Relaxed structures: amorphous Fe54Co28Sc12Si6

A learned potential made each cell by melting and quenching, and DFT then relaxed it at 0 K.

A cell of the glass, with its volume free (28 Co, 54 Fe, 12 Sc and 6 Si atoms), relaxed in r2SCAN:
100
Lattice="10.8826 0 0 0 10.8826 0 0 0 10.8826" pbc="T T T"
Fe 5.261 2.633 0.069
Co 7.158 4.104 0.059
Sc 2.011 5.966 0.085
Fe 3.712 9.894 0.298
Co 4.327 7.623 0.549
Co 8.771 5.7 0.599
Fe 9.578 9.922 0.598
Fe 4.857 5.174 0.783
Fe 7.484 1.04 0.947
Fe 6.496 9.446 1.057
Co 8.916 3.097 1.22
Fe 10.548 7.293 1.241
Co 1.801 8.665 1.248
Fe 10.835 4.615 1.539
Fe 4.754 0.844 1.603
Sc 10.829 1.453 1.803
Si 2.388 0.104 2.02
Fe 8.212 7.724 2.014
Co 6.259 2.977 2.11
Sc 3.069 3.131 2.056
Co 7.059 5.235 2.139
Fe 5.815 7.163 2.347
Sc 3.188 6.737 2.62
Fe 4.504 9.372 2.657
Fe 0.128 9.647 2.69
Co 8.621 10.236 2.716
Fe 9.194 5.623 2.959
Co 6.36 0.271 3.064
Fe 8.097 1.744 3.27
Fe 5.051 4.814 3.383
Si 9.771 3.333 3.585
Sc 0.529 6.902 3.663
Co 6.815 8.883 3.664
Co 2.392 9.197 3.748
Fe 1.038 4.154 3.771
Co 3.785 0.579 3.91
Co 5.418 2.288 4.089
Si 10.04 0.56 4.222
Fe 1.478 0.878 4.233
Co 7.491 3.94 4.252
Fe 9.094 8.166 4.396
Co 2.992 5.303 4.527
Fe 7.243 6.383 4.454
Sc 4.802 7.62 4.974
Fe 0.495 9.504 5.088
Fe 5.589 10.497 5.144
Fe 7.972 10.764 5.07
Fe 9.7 5.071 5.262
Sc 3.232 2.974 5.401
Fe 8.712 2.184 5.62
Co 5.578 4.697 5.591
Fe 2.189 7.629 5.653
Fe 3.267 9.867 5.845
Si 1.189 5.385 5.986
Fe 7.129 8.665 5.995
Fe 6.341 2.078 6.191
Fe 10.74 7.293 6.183
Sc 0.337 2.835 6.346
Co 1.903 0.737 6.523
Fe 10.268 0.389 6.568
Fe 8.455 6.696 6.607
Co 9.325 9.194 6.608
Co 4.352 0.971 6.669
Fe 3.513 5.855 6.75
Sc 7.653 4.08 7.351
Fe 5.465 9.738 7.426
Fe 7.65 0.306 7.548
Fe 4.573 3.919 7.557
Sc 5.991 6.678 7.648
Co 3.656 8.171 7.601
Fe 10.288 5.122 7.721
Sc 1.155 9.336 7.684
Fe 9.349 2.066 8.109
Fe 2.047 4.467 8.117
Co 2.698 2.208 8.224
Fe 1.473 6.763 8.202
Fe 9.882 7.614 8.344
Co 7.612 8.569 8.354
Si 0.663 0.968 8.606
Co 5.084 1.944 8.633
Fe 3.469 10.608 8.681
Fe 9.735 10.1 8.889
Co 8.172 5.977 9.086
Fe 4.008 6.227 9.269
Co 5.745 4.604 9.367
Fe 7.31 2.063 9.488
Fe 5.356 8.694 9.594
Co 2.741 8.361 9.733
Co 9.193 3.856 9.776
Fe 3.48 3.781 9.936
Fe 10.515 5.916 9.986
Si 7.659 10.318 9.951
Sc 0.757 3.186 10.11
Fe 0.411 8.293 10.132
Fe 5.484 0.258 10.163
Fe 9.542 1.228 10.322
Fe 8.663 7.977 10.418
Fe 3.085 1.369 10.6
Fe 1.139 10.613 10.644
Co 6.557 6.738 10.765

A cell of the glass, with its volume free (28 Co, 54 Fe, 12 Sc and 6 Si atoms), relaxed in r2SCAN:
100
Lattice="10.8731 0 0 0 10.8731 0 0 0 10.8731" pbc="T T T"
Co 9.231 5.193 0.122
Fe 6.953 5.514 0.221
Fe 3.35 9.114 0.201
Fe 4.574 6.062 0.278
Fe 10.606 0.629 0.403
Co 3.581 2.331 0.531
Fe 7.628 3.047 0.525
Sc 1.999 6.929 0.81
Si 5.729 1.481 0.858
Fe 8.139 0.393 1.122
Co 9.789 2.556 1.293
Sc 0.603 4.436 1.491
Sc 7.77 7.866 1.646
Co 10.049 9.267 1.589
Fe 6.002 10.005 1.668
Fe 3.426 4.492 1.803
Fe 1.387 10.292 1.802
Fe 3.734 0.052 1.907
Co 1.506 1.85 1.917
Fe 5.88 3.688 2.116
Fe 4.505 8.107 2.11
Fe 5.622 6.028 2.36
Fe 10.629 7.022 2.451
Sc 8.57 4.894 2.656
Fe 10.202 0.506 2.854
Co 6.219 1.174 3.028
Si 8.29 2.156 3.029
Fe 2.36 8.536 3.022
Fe 4.015 2.256 3.088
Co 2.321 6.123 3.218
Fe 8.152 10.126 3.278
Fe 10.704 2.689 3.615
Co 2.134 3.612 3.719
Fe 0.187 9.25 3.752
Fe 6.372 8.304 3.908
Co 4.235 9.807 3.912
Fe 4.373 4.641 4.021
Fe 8.905 7.911 4.086
Fe 0.179 4.99 4.158
Sc 1.857 0.594 4.289
Fe 4.314 7.123 4.426
Fe 6.751 5.887 4.469
Fe 0.579 7.194 4.731
Si 6.207 10.585 4.678
Sc 6.343 3.079 4.945
Fe 8.164 1.104 5.213
Fe 9.115 3.541 5.236
Co 9.867 10.458 5.177
Fe 4.394 1.118 5.262
Co 2.581 8.618 5.335
Si 9.195 5.942 5.411
Fe 2.485 5.567 5.451
Si 1.069 3.313 5.744
Co 7.805 9.485 5.762
Co 3.535 3.187 5.926
Co 5.065 5.46 6.141
Fe 5.481 8.714 6.203
Fe 10.386 1.542 6.34
Fe 7.391 7.228 6.3
Co 9.778 8.252 6.324
Fe 0.855 9.952 6.5
Co 0.369 5.365 6.624
Fe 3.521 10.304 6.646
Co 2.058 1.326 6.697
Co 7.545 4.741 6.768
Fe 1.203 7.473 7.013
Fe 3.688 7.453 7.047
Sc 6.261 0.405 7.369
Co 8.063 2.285 7.358
Co 9.867 3.683 7.531
Fe 5.625 3.473 7.641
Co 9.014 10.589 7.559
Sc 3.038 5.055 7.991
Co 7.503 8.769 8.143
Fe 1.16 3.177 8.179
Sc 9.298 6.248 8.245
Sc 5.992 6.28 8.511
Fe 10.514 8.763 8.485
Fe 4.923 9.23 8.549
Fe 2.38 9.527 8.637
Sc 3.548 1.81 8.667
Sc 0.282 0.629 8.751
Fe 7.617 3.972 9.097
Co 1.428 7.248 9.237
Si 3.677 7.396 9.418
Co 6.157 1.898 9.472
Fe 8.43 1.233 9.606
Fe 0.495 5.12 9.57
Fe 9.887 3.166 9.843
Fe 8.032 7.539 10.041
Co 6.888 10.197 10.116
Fe 9.181 9.72 10.231
Co 4.655 0 10.27
Fe 5.248 3.829 10.367
Fe 2.705 4.326 10.419
Co 1.214 2.547 10.511
Fe 0.752 9.278 10.57
Fe 2.25 0.399 10.669
Fe 5.734 8.182 10.657
Co 10.283 7.238 10.843

A cell of the glass, with its volume free (28 Co, 54 Fe, 12 Sc and 6 Si atoms), relaxed in r2SCAN:
100
Lattice="10.9027 0 0 0 10.9027 0 0 0 10.9027" pbc="T T T"
Co 0.415 2.498 0.054
Co 5.789 6.862 0.07
Co 4.751 2.508 0.281
Co 9.719 6.314 0.267
Fe 1.922 9.324 0.383
Sc 9.15 1.354 0.523
Co 9.035 3.987 0.666
Co 3.304 7.257 0.742
Fe 7.909 8.034 0.657
Fe 6.475 4.427 0.919
Fe 4.103 4.92 1.042
Co 0.659 4.673 1.059
Fe 4.685 9.024 1.36
Co 9.916 9.76 1.404
Fe 6.935 2.002 1.521
Co 0.614 7.436 1.51
Co 7.845 6.027 1.708
Co 0.636 0.647 1.753
Fe 4.952 0.738 1.892
Fe 2.593 2.782 1.897
Fe 2.266 5.857 2.238
Sc 7.302 10.109 2.248
Fe 2.805 10.812 2.231
Fe 10.558 2.946 2.307
Fe 5.238 3.184 2.551
Fe 10.06 5.448 2.678
Fe 9.241 7.844 2.74
Fe 8.031 3.65 2.857
Fe 2.825 8.234 2.899
Fe 0.766 9.35 2.855
Sc 5.326 6.491 2.963
Fe 1.2 4.389 3.675
Co 1.352 1.974 3.779
Fe 3.557 4.113 3.775
Fe 7.873 5.742 3.926
Co 0.556 7.088 3.912
Sc 9.082 1.344 4
Co 6.268 1.396 3.995
Fe 3.824 1.601 4.058
Sc 4.68 9.778 4.087
Co 7.372 8.176 4.351
Fe 1.911 10.65 4.524
Fe 2.818 6.245 4.566
Fe 6.286 3.782 4.654
Fe 10.093 3.851 4.695
Sc 10.061 9.327 4.933
Fe 7.422 10.408 5.206
Fe 1.932 8.397 5.325
Fe 9.488 6.488 5.359
Co 4.542 7.556 5.424
Si 4.631 5.175 5.747
Si 0.862 5.697 5.715
Si 0.381 1.176 5.772
Co 6.698 6.337 5.822
Co 4.69 2.758 6.013
Si 8.165 4.318 5.97
Sc 2.171 3.422 6.103
Fe 5.12 0.437 6.167
Fe 6.017 9.014 6.386
Fe 2.769 0.729 6.528
Co 9.326 0.082 6.65
Co 9.694 2.504 6.713
Fe 8.314 8.157 6.764
Sc 7.165 1.764 6.894
Fe 0.179 7.621 6.859
Fe 2.972 6.675 7.03
Fe 3.51 9.243 6.984
Fe 10.259 4.713 7.196
Fe 0.908 10.154 7.171
Fe 6.23 4.31 7.486
Co 8.226 5.915 7.701
Co 3.834 4.574 7.848
Fe 7.397 10.078 8.111
Fe 1.371 5.451 8.204
Sc 5.626 7.023 8.193
Co 9.911 9.317 8.25
Sc 0.755 1.992 8.423
Co 5.067 10.321 8.357
Si 8.56 3.559 8.492
Sc 4.427 1.969 8.585
Fe 9.083 0.969 8.77
Fe 10.184 6.72 8.816
Fe 1.584 8.249 8.751
Fe 2.541 10.638 8.903
Fe 8.081 7.897 9.221
Co 3.459 6.274 9.53
Fe 10.553 4.43 9.699
Fe 5.176 4.531 9.748
Co 3.777 8.564 9.708
Co 6.975 2.933 9.948
Fe 7.661 5.459 9.936
Fe 0.231 10.685 9.964
Sc 2.472 3.877 10.161
Si 6.131 9.149 10.19
Fe 6.585 0.672 10.283
Co 8.509 10.026 10.304
Fe 1.26 6.432 10.445
Fe 10.419 8.437 10.499
Fe 4.251 10.778 10.644
Fe 2.306 1.154 10.895

A cell of the glass, with its volume free (28 Co, 54 Fe, 12 Sc and 6 Si atoms), relaxed in r2SCAN:
100
Lattice="10.8688 0 0 0 10.8688 0 0 0 10.8688" pbc="T T T"
Si 4.506 0.363 0.263
Fe 0.152 0.021 0.383
Si 4.46 7.076 0.354
Fe 8.272 3.448 0.746
Fe 5.93 4.777 0.729
Fe 7.051 7.698 0.798
Fe 6.776 10.594 0.818
Fe 2.382 1.355 0.946
Co 10.814 2.298 0.905
Fe 9.634 6.928 0.939
Fe 8.745 1.106 1.121
Co 4.852 9.136 1.318
Fe 8.94 9.46 1.257
Fe 6.304 2.231 1.586
Fe 3.517 5.233 1.726
Co 4.085 2.931 1.834
Si 0.993 5.931 1.767
Fe 1.589 3.543 2.048
Fe 7.878 5.611 2.131
Co 2.947 7.469 2.131
Sc 0.531 8.655 2.196
Co 2.723 10.276 2.276
Fe 10.059 4.372 2.467
Co 0.646 0.721 2.58
Fe 5.65 6.976 2.601
Fe 4.99 0.359 2.669
Si 6.604 9.282 2.867
Fe 7.543 0.65 3.125
Fe 8.523 8.005 3.087
Fe 9.794 2.146 3.162
Fe 5.749 4.581 3.2
Fe 2.686 1.613 3.405
Fe 7.813 3.31 3.472
Fe 10.28 6.447 3.501
Si 4.035 8.87 3.526
Fe 9.753 10.502 3.632
Fe 3.442 3.942 3.849
Fe 1.77 5.655 3.865
Fe 5.339 2.279 4.145
Fe 0.9 3.588 4.362
Co 1.737 7.871 4.398
Fe 1.507 10.201 4.442
Fe 4.037 0.134 4.833
Sc 7.875 6.18 4.846
Sc 4.228 6.405 4.784
Fe 10.256 8.393 4.865
Co 5.883 8.514 5.007
Co 6.39 0.395 5.136
Fe 0.37 1.424 5.059
Co 8.662 1.249 5.201
Co 9.653 3.578 5.328
Fe 8.057 9.483 5.258
Fe 2.941 2.407 5.565
Co 3.373 8.977 5.771
Co 4.886 3.956 5.869
Co 2.489 4.717 6.015
Co 10.222 10.462 6.11
Sc 0.048 6.014 6.225
Sc 7.406 3.286 6.478
Fe 5.028 1.699 6.624
Co 6.178 5.848 6.621
Fe 1.065 8.867 6.587
Fe 0.921 3.213 6.799
Co 2.499 6.991 6.818
Co 5.254 10.051 6.869
Sc 2.264 0.531 7.005
Fe 9.941 1.747 7.22
Co 4.817 7.695 7.175
Fe 7.126 8.125 7.197
Fe 9.511 8.328 7.347
Si 4.073 5.31 7.589
Fe 8.367 5.982 7.643
Sc 7.626 0.182 7.696
Fe 9.849 4.051 8.046
Fe 3.167 2.998 8.128
Co 3.114 9.279 8.098
Co 5.555 3.402 8.459
Fe 1.642 5.085 8.509
Co 1.17 7.757 8.64
Fe 4.715 0.702 8.694
Sc 0.038 10.428 8.69
Fe 10.243 6.464 9.039
Fe 3.488 7.153 9.024
Fe 0.778 2.348 9.098
Co 7.798 3.641 9.231
Sc 6.184 6.165 9.197
Sc 5.661 9.157 9.535
Co 2.587 0.953 9.594
Fe 8.363 8.032 9.605
Fe 9.281 1.836 9.682
Fe 3.883 4.938 9.992
Co 8.532 10.378 10.041
Fe 6.722 1.603 10.071
Fe 4.485 2.643 10.406
Co 8.325 5.646 10.372
Co 10.577 8.55 10.378
Co 2.228 3.473 10.627
Sc 10.656 4.461 10.613
Fe 1.865 6.533 10.63
Sc 2.508 9.282 10.661
